Relaxed crystal structures

VNICl3 (P-1), relaxed in r2SCAN+rVV10:
{"group": "P-1", "cell": {"a": 5.893, "b": 7.611, "c": 8.257, "alpha": 61.26, "beta": 86.33, "gamma": 72.66}, "sites": [["V", "2i", 0.2435, 0.0314, 0.35], ["N", "2i", 0.196, 0.9147, 0.2417], ["I", "2i", 0.2077, 0.6923, 0.1809], ["Cl", "2i", 0.1528, 0.7704, 0.6411], ["Cl", "2i", 0.2816, 0.3286, 0.1091], ["Cl", "2i", 0.3618, 0.1575, 0.5742]]}

Li4Sr3V2N6 (C2/m), relaxed in r2SCAN+rVV10:
{"group": "C2/m", "cell": {"a": 6.215, "b": 10.322, "c": 6.093, "beta": 91.38}, "sites": [["Sr", "2a", 0, 0, 0], ["Sr", "4g", 0, 0.3301, 0], ["Li", "8j", 0.3418, 0.3255, 0.3858], ["V", "4i", 0.3287, 0, 0.3833], ["N", "4i", 0.6379, 0, 0.3028], ["N", "8j", 0.1944, 0.1463, 0.281]]}

Li3CaVN3 (R-3), relaxed in r2SCAN+rVV10:
{"group": "R-3", "cell": {"a": 5.768, "c": 18.615}, "sites": [["Li", "18f", 0.399, 0.372, 0.1302], ["Ca", "6c", 0, 0, 0.3397], ["V", "6c", 0, 0, 0.0675], ["N", "18f", 0.2976, -0.0059, 0.0883]]}

Li4Mg3V2N6 (C2/m), relaxed in r2SCAN+rVV10:
{"group": "C2/m", "cell": {"a": 5.627, "b": 9.536, "c": 5.499, "beta": 91.71}, "sites": [["Mg", "2a", 0, 0, 0], ["Mg", "4g", 0, 0.3264, 0], ["Li", "8j", 0.348, 0.3274, 0.3558], ["V", "4i", 0.3244, 0, 0.3605], ["N", "4i", 0.6549, 0, 0.2823], ["N", "8j", 0.1839, 0.1557, 0.2322]]}

Li2YVN3 (C2/m), relaxed in r2SCAN+rVV10:
{"group": "C2/m", "cell": {"a": 6.069, "b": 9.563, "c": 5.769, "beta": 95.38}, "sites": [["Y", "4g", 0, 0.3245, 0], ["Li", "8j", 0.3529, 0.3409, 0.3613], ["V", "4i", 0.3176, 0, 0.3623], ["N", "4i", 0.6229, 0, 0.2971], ["N", "8j", 0.1986, 0.1616, 0.2491]]}

Li4Ca3V2N6 (C2/m), relaxed in r2SCAN:
{"group": "C2/m", "cell": {"a": 5.994, "b": 10.053, "c": 5.856, "beta": 91.59}, "sites": [["Ca", "2a", 0, 0, 0], ["Ca", "4g", 0, 0.3318, 0], ["Li", "8j", 0.3447, 0.3258, 0.3745], ["V", "4i", 0.3262, 0, 0.377], ["N", "4i", 0.6423, 0, 0.2928], ["N", "8j", 0.1897, 0.1494, 0.2641]]}
